Relaxed surfaces of LuCuO3 (P212121)

Miller indices refer to the conventional cell with roughly a = 3.6 Å, b = 6.1 Å, c = 32.8 Å. A slab's termination, or an adsorbate's site, needn't be the most stable one. Unless it was free, the lattice is the bulk crystal's, which may come from another functional.

A (010) slab (24 Cu, 24 Lu and 72 O atoms), relaxed in r2SCAN+U:
120
Lattice="3.544 0 0 0 32.8048 0 0 0 26.788" pbc="T T F"
O 2.589 6.472 7.8
O 2.639 17.345 7.778
O 2.716 28.339 7.809
O 2.614 10.099 7.92
O 2.647 20.978 7.865
Cu 2.601 8.277 8
Cu 2.643 19.157 7.954
Cu 2.736 30.138 8.139
O 2.73 31.952 8.069
O 0.871 19.071 8.547
O 1.242 2.443 8.632
O 0.828 8.181 8.596
Lu 0.966 0.253 8.841
Lu 0.822 5.801 8.844
Lu 0.867 16.704 8.835
Lu 0.876 21.852 8.813
Lu 0.931 27.562 8.804
O 0.985 29.932 8.793
Lu 0.846 10.968 8.868
O 0.854 13.44 9.032
O 0.886 24.337 8.974
Cu 2.627 13.624 9.639
Cu 2.659 24.512 9.587
O 2.675 26.352 9.639
O 2.546 4.603 9.704
O 2.634 15.466 9.697
Cu 2.524 2.77 9.897
O 2.622 11.847 9.947
O 2.65 22.736 9.883
O 2.711 0.983 10.043
O 0.92 31.867 10.716
O 0.857 10.022 10.826
O 0.871 20.925 10.776
Cu 0.789 30.065 10.767
O 0.866 17.294 10.927
O 0.863 28.219 10.858
O 0.857 6.387 10.965
Cu 0.855 8.222 11.038
Cu 0.869 19.129 10.996
O 2.627 8.366 11.648
O 2.642 19.275 11.597
O 2.993 3.051 11.708
Lu 2.642 21.724 11.848
Lu 2.652 27.049 11.812
Lu 2.664 5.256 11.878
Lu 2.631 10.815 11.896
Lu 2.637 16.14 11.854
Lu 2.684 32.604 11.884
O 2.889 30.305 11.97
O 2.643 24.705 12.136
O 2.636 13.801 12.195
O 0.858 0.909 12.77
O 0.862 11.858 12.844
Cu 0.864 13.683 12.836
O 0.87 22.763 12.79
Cu 0.871 24.588 12.78
O 0.874 26.388 12.937
Cu 0.762 2.739 12.988
O 0.865 15.483 12.998
O 0.903 4.548 13.102
O 2.675 28.256 13.686
O 2.637 17.322 13.79
Cu 2.534 30.065 13.8
O 2.646 6.417 13.851
O 2.634 20.947 13.944
Cu 2.643 8.217 14.008
O 2.642 10.041 13.998
Cu 2.636 19.122 13.952
O 2.63 31.896 14.017
O 0.864 19.004 14.593
O 0.871 8.1 14.652
O 1.117 2.5 14.818
Lu 0.912 0.201 14.904
Lu 0.87 11.081 14.94
Lu 0.865 16.665 14.934
Lu 0.859 21.99 14.892
Lu 0.892 27.549 14.91
Lu 0.88 5.756 14.976
O 0.855 24.439 15.14
O 1.221 29.754 15.08
O 0.87 13.53 15.191
Cu 2.627 24.583 15.75
Cu 2.641 13.676 15.792
O 2.629 26.418 15.823
O 2.635 4.586 15.93
O 2.638 15.511 15.861
Cu 2.561 2.74 16.021
O 2.643 11.879 16.012
O 2.629 22.783 15.962
O 2.692 0.938 16.072
O 0.939 31.822 16.745
O 0.85 20.957 16.841
O 0.878 10.069 16.905
Cu 0.752 30.035 16.891
O 0.903 6.453 17.149
O 0.862 17.339 17.091
Cu 0.855 19.181 17.149
O 0.774 28.202 17.084
Cu 0.887 8.293 17.201
O 2.658 8.468 17.814
O 2.626 19.365 17.756
Lu 2.618 21.837 17.92
Lu 2.594 27.004 17.944
Lu 2.738 32.552 17.947
O 2.757 2.873 17.995
Lu 2.703 5.243 17.984
Lu 2.648 10.952 17.975
Lu 2.639 16.101 17.953
O 2.643 13.734 18.241
O 2.6 24.624 18.192
O 3.014 30.362 18.156
Cu 0.964 2.667 18.649
O 0.958 0.852 18.719
Cu 0.871 13.647 18.834
Cu 0.829 24.528 18.788
O 0.875 11.827 18.923
O 0.842 22.706 18.868
O 0.944 4.466 18.979
O 0.867 15.46 19.01
O 0.817 26.333 18.988

A (100) slab (36 Cu, 36 Lu and 108 O atoms), relaxed in r2SCAN+U:
180
Lattice="6.1228 0 0 0 32.8048 0 0 0 24.7294" pbc="T T F"
O 2.961 19.1 7.832
O 3.119 2.512 7.941
O 3.268 8.037 7.882
O 3.099 13.473 7.87
O 1.046 20.948 7.932
O 2.794 24.878 7.877
O 4.953 26.293 7.905
O 3.057 29.65 7.91
Lu 3.068 0.238 8.044
O 4.89 4.512 8.011
Lu 3.158 5.788 8.029
O 1.36 10.018 8.039
O 1.359 31.728 8.002
O 5.141 0.967 8.102
O 1.13 6.475 8.102
Lu 3.054 11.328 8.114
O 4.774 15.519 8.068
Lu 3.109 21.35 8.138
O 4.702 22.757 8.094
Lu 3.032 27.262 8.098
O 1.021 28.183 8.146
O 5.116 11.927 8.17
Lu 3.115 16.845 8.212
O 1.031 17.371 8.218
Cu 4.906 2.739 8.335
Cu 1.43 8.249 8.336
Cu 4.867 13.722 8.292
Cu 1.128 19.166 8.262
Cu 4.626 24.56 8.262
Cu 1.303 29.942 8.338
Cu 4.199 29.995 9.362
Cu 1.999 2.789 9.485
O 2.2 4.591 9.622
Lu 0.04 5.348 9.61
Lu 0.012 10.741 9.635
O 0.145 13.966 9.56
O 5.996 19.456 9.61
Lu 0.003 21.935 9.589
O 2.123 22.758 9.552
Lu 6.121 26.959 9.606
O 3.973 31.825 9.554
Lu 0.028 32.534 9.57
O 1.919 0.985 9.651
O 4.185 6.47 9.72
Cu 3.929 8.261 9.712
O 0.118 8.412 9.671
O 3.935 10.086 9.744
Lu 0.01 16.167 9.693
Cu 2.301 24.573 9.672
O 5.943 24.557 9.666
O 4.228 28.215 9.658
O 6.045 30.241 9.73
O 0.127 3.018 9.757
O 1.887 11.961 9.801
Cu 2.039 13.763 9.82
O 2.211 15.582 9.831
O 4.281 17.391 9.906
O 2.169 26.378 9.852
O 4.05 20.938 10.008
Cu 4.252 19.166 10.128
O 5.237 0.868 11.315
Cu 5.058 2.701 11.313
Cu 1.076 29.994 11.314
O 4.956 4.512 11.413
O 0.898 6.384 11.425
Cu 0.838 8.22 11.447
O 3.206 13.461 11.388
O 2.924 18.891 11.435
O 1.178 20.963 11.416
O 4.979 26.375 11.385
O 0.889 28.185 11.381
O 1.183 31.813 11.364
Lu 3.078 0.184 11.454
Lu 3.064 5.707 11.487
O 3.3 8.073 11.501
O 1.1 10.009 11.475
Lu 3.061 11.163 11.542
Lu 3.044 22.127 11.547
O 5.236 22.789 11.539
O 2.752 24.35 11.484
Cu 5.26 24.591 11.469
Lu 3.067 27.574 11.538
O 3.231 2.475 11.634
O 5.204 11.825 11.568
O 4.962 15.452 11.578
Lu 3.057 16.605 11.615
O 0.894 17.31 11.582
Cu 1.058 19.141 11.558
Cu 5.048 13.646 11.666
O 2.886 29.789 11.725
O 5.947 19.419 13.004
Cu 1.986 2.756 13.063
O 0.17 13.927 13.095
O 3.955 31.897 13.147
Lu 6.118 32.602 13.114
O 1.901 0.951 13.152
O 2.143 4.577 13.161
Lu 0 5.24 13.188
O 0.238 8.33 13.229
Lu 0.002 10.695 13.243
Lu 0.005 21.633 13.191
O 5.813 24.857 13.245
O 2.174 26.418 13.19
Lu 6.105 27.08 13.182
Cu 4.12 30.066 13.172
O 0.144 2.941 13.341
O 4.161 6.394 13.254
Cu 3.899 8.182 13.283
O 3.959 10.019 13.305
O 1.895 11.891 13.317
Lu 0.016 16.218 13.275
O 3.95 21.022 13.349
O 1.918 22.832 13.345
Cu 2.199 24.616 13.26
O 4.239 28.244 13.314
O 5.985 30.317 13.294
Cu 1.996 13.702 13.417
O 2.175 15.535 13.415
O 4.244 17.394 13.365
Cu 4.137 19.213 13.415
Cu 1.19 30.041 14.601
O 0.989 28.269 14.722
O 1.22 31.816 14.824
O 5.273 0.82 14.898
Cu 5.1 2.64 14.909
O 4.949 4.441 14.928
O 5.23 22.829 14.878
Lu 3.071 0.235 15.037
O 0.874 6.317 14.986
Cu 0.867 8.142 15.017
O 1.124 9.933 15.01
O 3.189 13.384 14.973
O 2.984 18.967 15
Lu 3.074 5.661 15.094
O 3.18 7.991 15.059
Lu 3.101 11.054 15.119
O 5.261 11.812 15.107
O 4.981 15.418 15.079
O 1.167 20.992 15.071
Lu 3.06 22.248 15.124
Cu 5.363 24.635 15.058
O 2.882 24.65 15.064
Lu 3.064 27.272 15.141
O 2.935 29.751 15.12
O 3.206 2.436 15.17
Cu 5.06 13.613 15.244
Lu 3.089 16.673 15.159
O 0.912 17.382 15.176
O 5.184 26.45 15.178
Cu 1.138 19.212 15.367
Cu 1.805 2.68 16.437
Cu 4.492 8.153 16.393
Cu 1.845 13.663 16.395
Cu 4.365 19.266 16.391
Cu 1.565 24.647 16.468
Cu 4.19 30.041 16.467
O 4.092 31.836 16.511
Lu 0.054 32.362 16.517
O 2.055 4.476 16.56
Lu 6.115 5.074 16.615
O 4.191 9.927 16.628
O 2.08 15.436 16.627
O 4.082 21.024 16.583
Lu 6.093 21.945 16.632
O 1.641 26.45 16.635
Lu 0.048 27.858 16.592
O 1.712 0.884 16.661
O 4.422 6.385 16.691
Lu 0.097 10.614 16.701
O 1.829 11.891 16.718
Lu 0.006 16.165 16.685
O 4.421 17.48 16.727
O 0.207 8.366 16.847
O 0.058 13.89 16.788
O 6.118 19.557 16.819
O 1.891 22.914 16.825
O 4.108 28.259 16.797
O 0.038 2.929 16.86
O 5.855 24.329 16.852
O 6.022 30.108 16.898
